Relaxed surfaces of Ti3O6B16N16 (P-3)

Miller indices refer to the conventional cell with roughly a = 5.0 Å, c = 18.5 Å. A slab's termination, or an adsorbate's site, needn't be the most stable one. Unless it was free, the lattice is the bulk crystal's, which may come from another functional.

A (0001) slab (16 B, 16 N, 6 O and 3 Ti atoms), relaxed in r2SCAN:
41
Lattice="5.0208 0 0 -2.5104 4.3482 0 0 0 30.0113" pbc="T T F"
N 1.255 0.725 7.35
N 3.766 0.725 7.35
N 0 2.899 7.349
N 2.51 2.899 7.35
B 0 1.449 7.351
B 2.51 1.449 7.351
B -1.255 3.623 7.351
B 1.255 3.623 7.351
B 1.254 0.725 10.793
B 3.766 0.724 10.793
N -0.001 1.449 10.789
N 2.51 1.449 10.805
B 0 2.899 10.791
B 2.511 2.9 10.793
N -1.255 3.624 10.789
N 1.256 3.623 10.789
O 0.801 1.469 14.018
O -1.639 2.92 14.018
O 0.838 4.307 14.018
Ti 2.51 1.449 14.753
Ti 0 0 15.006
Ti 0 2.899 15.258
O 1.672 0.041 15.993
O 4.149 1.428 15.993
O 1.71 2.88 15.993
N 1.255 0.725 19.223
N 3.765 0.724 19.223
B 0 1.448 19.218
B 2.51 1.449 19.22
N 0 2.899 19.206
N 2.511 2.899 19.223
B -1.256 3.624 19.218
B 1.256 3.624 19.218
B 1.255 0.725 22.66
B 3.766 0.725 22.66
N 0 1.449 22.662
N 2.51 1.449 22.662
B 0 2.899 22.66
B 2.51 2.899 22.66
N -1.255 3.623 22.662
N 1.255 3.623 22.662
